Relaxed structures: R-3c Al6Ge5(10-11) on I41/amd TiO2(101)

1 cell of Al6Ge5(10-11) on 3 of TiO2(101), with [01-1-1] along [1-3-1]; the film is strained by +0.6% and −0.6% in the plane and +0.0% along its normal. The learned potential PET-MAD placed the film on the substrate, for up to three pairs of terminations. DFT then relaxed up to 6 Å on each side of the interface, with the rest of the substrate held and the rest of the film rigid, and the same atoms of each slab alone.

The interface (36 Al, 30 Ge, 72 O and 36 Ti atoms), relaxed in r2SCAN+rVV10:
174
Lattice="-5.678 -5.1208 0 5.678 -5.1208 0 0 0 56" pbc="T T F"
O -0.004 -9.292 6.574
O -1.897 -4.171 6.574
O 1.888 -4.171 6.574
O -1.895 -7.179 7.207
O 1.89 -7.179 7.207
O -0.002 -2.058 7.207
Ti -0.004 -7.681 7.429
Ti -1.896 -2.56 7.429
Ti 1.889 -2.56 7.429
O -3.788 -5.726 7.978
O -0.003 -5.726 7.978
O 3.782 -5.726 7.978
Ti -1.901 -5.349 7.996
Ti 1.884 -5.349 7.996
Ti -0.009 -0.228 7.996
O -0.002 -8.616 8.938
O -1.895 -3.495 8.938
O 1.891 -3.495 8.938
O -1.894 -5.74 10.035
O 1.891 -5.74 10.035
O -0.001 -0.619 10.035
Ti 0.004 -9.104 10.832
Ti -1.888 -3.983 10.832
Ti 1.897 -3.983 10.832
O -3.785 -3.581 10.958
O 0 -3.581 10.958
O 3.785 -3.581 10.958
O 0 -7.223 11.514
O -1.893 -2.102 11.514
O 1.893 -2.102 11.514
Ti -1.893 -6.856 11.66
Ti 1.893 -6.856 11.66
Ti 0 -1.735 11.66
O 0 -10.133 12.393
O -1.893 -5.012 12.393
O 1.893 -5.012 12.393
O -1.893 -7.189 13.564
O 1.893 -7.189 13.564
O 0 -2.068 13.564
Ti -1.893 -5.345 14.298
Ti 1.893 -5.345 14.298
Ti 0 -0.224 14.298
O -3.785 -4.978 14.444
O 0 -4.978 14.444
O 3.785 -4.978 14.444
O 0 -8.622 15.031
O -1.893 -3.501 15.031
O 1.893 -3.501 15.031
Ti -1.893 -8.255 15.177
Ti 1.893 -8.255 15.177
Ti 0 -3.134 15.177
O -1.893 -6.411 15.91
O 1.893 -6.411 15.91
O 0 -1.291 15.91
O -3.785 -3.467 17.082
O 0 -3.467 17.082
O 3.785 -3.467 17.082
Ti -1.893 -6.744 17.815
Ti 1.893 -6.744 17.815
Ti 0 -1.623 17.815
O -3.785 -6.377 17.961
O 0 -6.377 17.961
O 3.785 -6.377 17.961
O 0 -10.021 18.548
O -1.893 -4.9 18.548
O 1.893 -4.9 18.548
Ti -3.785 -4.533 18.694
Ti 0 -4.533 18.694
Ti 3.785 -4.533 18.694
O -1.893 -7.81 19.428
O 1.893 -7.81 19.428
O 0 -2.69 19.428
O -3.785 -4.866 20.599
O 0 -4.866 20.599
O 3.785 -4.866 20.599
Ti -1.893 -8.143 21.332
Ti 1.893 -8.143 21.332
Ti 0 -3.022 21.332
O -0.001 -7.795 21.496
O -1.893 -2.667 21.493
O 1.886 -2.671 21.511
O -1.888 -6.302 22.044
O 1.882 -6.298 22.038
Ti -0.001 -5.951 22.124
O -0.001 -1.195 22.117
Ti -3.779 -5.932 22.176
Ti 3.779 -5.94 22.165
O -3.788 -4.101 22.983
O -0.038 -4.124 22.978
O 3.784 -4.11 22.955
O -3.674 -6.305 24.114
O 0.006 -6.324 24.107
O 3.659 -6.327 24.107
Ti -3.825 -4.513 24.85
Ti 3.772 -4.459 24.822
Ti -0.04 -4.424 24.81
O -0.009 -9.16 24.944
O -1.946 -4.168 25.137
O 1.881 -4.161 25.063
O -0.028 -2.645 25.494
Ti -0.007 -7.311 25.591
O -1.885 -7.77 25.725
Ti 1.899 -2.292 25.651
Ti -1.955 -2.248 25.654
O 1.855 -7.781 25.811
O 4.064 -5.549 26.408
O -4.251 -5.681 26.454
O -0.025 -5.681 26.601
Al -0.117 -0.452 27.356
Al -0.126 -4.948 28.189
Ge 1.786 -2.981 28.332
Ge -0.985 -2.614 28.347
Ge 0.559 -9.131 29.11
Al 2.308 -7.388 29.262
Ge 2.281 -4.945 29.822
Al -3.828 -6.105 29.86
Ge -1.297 -5.793 30.274
Al -1.394 -3.256 30.759
Al 4.633 -5.09 30.855
Al 0.024 -7.719 31.186
Al 0.655 -4.633 31.68
Ge 0.402 -1.88 31.889
Ge 2.33 -7.62 32.16
Al -2.8 -6.489 32.424
Ge -1.589 -8.642 32.969
Al 2.889 -5.648 33.593
Ge -3.282 -4.44 33.784
Ge 0.407 -5.069 34.125
Al 0.612 -2.442 34.335
Al 0.11 -9.532 34.769
Al -0.993 -7.016 34.976
Al -1.498 -3.848 35.418
Ge -1.295 -1.226 35.632
Ge -3.277 -6.976 35.962
Al 1.902 -5.769 36.163
Ge 0.701 -7.933 36.758
Al -3.776 -4.97 37.36
Ge 2.39 -3.764 37.557
Ge -1.294 -4.41 37.89
Al -1.487 -1.784 38.102
Al -0.999 -8.871 38.529
Al 0.109 -6.349 38.748
Al 0.602 -3.189 39.19
Ge 0.411 -0.564 39.397
Ge 2.397 -6.322 39.727
Al -2.789 -5.123 39.926
Ge -1.584 -7.281 40.525
Al 2.889 -4.32 41.128
Ge -3.282 -3.112 41.318
Ge 0.407 -3.741 41.66
Al 0.612 -1.114 41.87
Al 0.11 -8.205 42.303
Al -0.993 -5.688 42.51
Al -1.498 -2.52 42.952
Ge 4.383 -5.019 43.167
Ge -3.277 -5.649 43.497
Al 1.902 -4.441 43.697
Ge 0.701 -6.605 44.292
Al -3.736 -3.58 44.689
Ge 2.353 -2.447 45.187
Ge -1.091 -3.151 45.318
Al 4.159 -5.702 45.611
Al -0.993 -7.409 46.127
Al 0.176 -5.014 46.515
Ge 0.394 -9.43 46.656
Al 0.561 -1.784 46.904
Al -2.725 -3.875 47.079
Ge 2.474 -5.458 47.466
Al 2.804 -3.028 48.046
Ge -1.578 -5.847 48.289
Al -4.321 -4.743 48.954
Ge 2.478 -7.474 49.124
Al -0.971 -3.443 49.098
Ge 1.019 -2.07 49.471

The strained slab of R-3c Al6Ge5(10-11) alone (36 Al and 30 Ge atoms), relaxed in r2SCAN+rVV10:
66
Lattice="-5.678 -5.1208 0 5.678 -5.1208 0 0 0 35.84" pbc="T T F"
Ge -1.913 -2.926 7.108
Ge 2.275 -2.637 7.407
Al 0.052 -1.562 7.398
Al -2.254 -5.367 7.617
Ge 0.706 -9.418 8.209
Al 1.962 -7.052 8.425
Ge 2.32 -4.636 9.088
Al -3.832 -6.247 9.451
Al -1.482 -3.216 9.678
Ge -1.285 -5.774 9.888
Al 4.63 -5.126 9.996
Al 0.094 -7.817 10.346
Al 0.619 -4.43 10.941
Ge 0.224 -1.862 11.212
Ge 2.394 -7.621 11.343
Al -2.825 -6.518 11.849
Ge -1.577 -8.675 12.205
Al 2.83 -5.631 12.864
Ge -3.34 -4.423 13.055
Ge 0.348 -5.052 13.396
Al 0.553 -2.425 13.606
Al 0.051 -9.515 14.04
Al -1.051 -6.999 14.247
Al -1.556 -3.83 14.689
Ge 4.325 -6.329 14.903
Ge -3.336 -6.959 15.233
Al 1.844 -5.752 15.434
Ge 0.643 -7.916 16.028
Al -3.834 -4.952 16.631
Ge 2.331 -3.747 16.828
Ge -1.352 -4.393 17.161
Al -1.546 -1.767 17.373
Al -1.058 -8.854 17.8
Al 0.051 -6.331 18.018
Al 0.544 -3.172 18.461
Ge 0.352 -0.547 18.668
Ge 2.338 -6.304 18.997
Al -2.848 -5.106 19.197
Ge -1.643 -7.264 19.796
Al 2.83 -4.303 20.398
Ge -3.34 -3.095 20.589
Ge 0.348 -3.724 20.93
Al 0.553 -1.097 21.141
Al 0.051 -8.187 21.574
Al -1.051 -5.671 21.781
Al -1.556 -2.503 22.223
Ge 4.325 -5.002 22.437
Ge -3.336 -5.632 22.767
Al 1.844 -4.424 22.968
Ge 0.643 -6.588 23.563
Al -3.794 -3.563 23.96
Ge 2.294 -2.43 24.457
Ge -1.15 -3.134 24.589
Al 4.101 -5.685 24.882
Al -1.052 -7.392 25.397
Al 0.117 -4.997 25.786
Ge 0.335 -9.413 25.927
Al 0.502 -1.767 26.175
Al -2.784 -3.858 26.349
Ge 2.415 -5.441 26.737
Al 2.745 -3.01 27.317
Ge -1.637 -5.83 27.56
Al -4.379 -4.726 28.225
Ge 2.419 -7.457 28.395
Al -1.03 -3.426 28.369
Ge 0.96 -2.053 28.742
